Relaxed crystal structures

CoHf2O5 (Cmcm), relaxed in r2SCAN+U:
{"group": "Cmcm", "cell": {"a": 3.953, "b": 10.314, "c": 10.474}, "sites": [["Co", "4c", 0, 0.1827, 0.25], ["Hf", "8f", 0, 0.1377, 0.5684], ["O", "4c", 0, 0.7756, 0.25], ["O", "8f", 0, 0.0488, 0.1127], ["O", "8f", 0, 0.3073, 0.0636]]}

CoHf2O5 (Cmc21), relaxed in r2SCAN+U:
{"group": "Cmc2_1", "cell": {"a": 66.296, "b": 5.264, "c": 5.245}, "sites": [["Co", "4a", 0, 0.825, 0.12], ["O", "4a", 0, 0.8246, 0.7428], ["Co", "8b", 0.0262, 0.6821, 0.6282], ["O", "8b", 0.0246, 0.6678, 0.2511], ["Co", "8b", 0.0496, 0.8114, 0.1202], ["O", "8b", 0.0524, 0.8391, 0.7422], ["O", "8b", 0.0693, 0.6188, 0.3059], ["Hf", "8b", 0.0821, 0.2982, 0.1628], ["O", "8b", 0.0942, 0.0154, 0.4163], ["O", "8b", 0.1035, 0.4893, 0.4349], ["Hf", "8b", 0.1155, 0.2077, 0.6829], ["O", "8b", 0.1306, 0.9046, 0.5266], ["O", "8b", 0.1422, 0.5966, 0.1709], ["Hf", "8b", 0.1573, 0.2926, 0.0157], ["O", "8b", 0.1702, 0.0097, 0.2611], ["O", "8b", 0.1782, 0.4909, 0.2844], ["Hf", "8b", 0.1911, 0.2077, 0.5292], ["O", "8b", 0.2065, 0.908, 0.3703], ["O", "8b", 0.2175, 0.5909, 0.0205], ["Hf", "8b", 0.233, 0.2913, 0.8557], ["O", "8b", 0.2459, 0.0013, 0.1121]]}

CoHf2O5 (Cc), relaxed in r2SCAN+U:
{"group": "Cc", "cell": {"a": 10.673, "b": 5.349, "c": 7.374, "beta": 111.04}, "sites": [["Hf", "4a", 0, 0.0118, 0], ["Hf", "4a", 0.1338, 0.498, 0.2407], ["Co", "4a", 0.8594, 0.5124, 0.7798], ["O", "4a", 0.0118, 0.8158, 0.2545], ["O", "4a", 0.0931, 0.3307, 0.4662], ["O", "4a", 0.9314, 0.6562, 0.5679], ["O", "4a", 0.1871, 0.831, 0.6573], ["O", "4a", 0.8159, 0.1449, 0.3542]]}

CoHf2O5 (Cmc21), relaxed in r2SCAN+U:
{"group": "Cmc2_1", "cell": {"a": 12.534, "b": 5.395, "c": 5.241}, "sites": [["Co", "4a", 0, 0.8063, 0.11], ["O", "4a", 0, 0.8383, 0.7198], ["O", "8b", 0.1082, 0.6161, 0.2864], ["Hf", "8b", 0.1631, 0.2898, 0.1486], ["O", "8b", 0.2082, 0.0367, 0.4427]]}

HfO2 (I41/amd), relaxed in r2SCAN+U:
{"group": "I4_1/amd", "origin": 1, "cell": {"a": 3.993, "c": 10.544}, "sites": [["Hf", "4a", 0, 0, 0], ["O", "8e", 0, 0, 0.2021]]}

CoHf2O5 (Cmc21), relaxed in r2SCAN+U:
{"group": "Cmc2_1", "cell": {"a": 3.907, "b": 10.369, "c": 10.568}, "sites": [["Hf", "4a", 0, 0.1869, 0.25], ["Co", "4a", 0, 0.1384, 0.5607], ["Hf", "4a", 0, 0.8656, 0.4454], ["O", "4a", 0, 0.7524, 0.2655], ["O", "4a", 0, 0.0448, 0.1202], ["O", "4a", 0, 0.951, 0.8855], ["O", "4a", 0, 0.292, 0.077], ["O", "4a", 0, 0.6834, 0.9182]]}

CoHf2O5 (P21/m), relaxed in r2SCAN+U:
{"group": "P2_1/m", "cell": {"a": 5.803, "b": 3.377, "c": 18.946, "beta": 97.14}, "sites": [["Co", "2e", 0.046, 0.25, 0.3362], ["Co", "2e", 0.4529, 0.25, 0.6508], ["Hf", "2e", 0.2649, 0.25, 0.0181], ["Hf", "2e", 0.6273, 0.25, 0.2069], ["Hf", "2e", 0.7651, 0.25, 0.5203], ["Hf", "2e", 0.8895, 0.25, 0.8324], ["O", "2e", 0.0169, 0.25, 0.2259], ["O", "2e", 0.0196, 0.25, 0.4491], ["O", "2e", 0.2523, 0.25, 0.8418], ["O", "2e", 0.3147, 0.25, 0.1299], ["O", "2e", 0.4003, 0.25, 0.5394], ["O", "2e", 0.5808, 0.25, 0.7631], ["O", "2e", 0.6349, 0.25, 0.0311], ["O", "2e", 0.6975, 0.25, 0.3173], ["O", "2e", 0.7845, 0.25, 0.6315], ["O", "2e", 0.9525, 0.25, 0.9447]]}

HfO2 (P21/m), relaxed in r2SCAN+U:
{"group": "P2_1/m", "cell": {"a": 3.828, "b": 3.458, "c": 5.822, "beta": 115.61}, "sites": [["Hf", "2e", 0.1005, 0.25, 0.2692], ["O", "2e", 0.1529, 0.25, 0.9193], ["O", "2e", 0.7, 0.25, 0.4345]]}
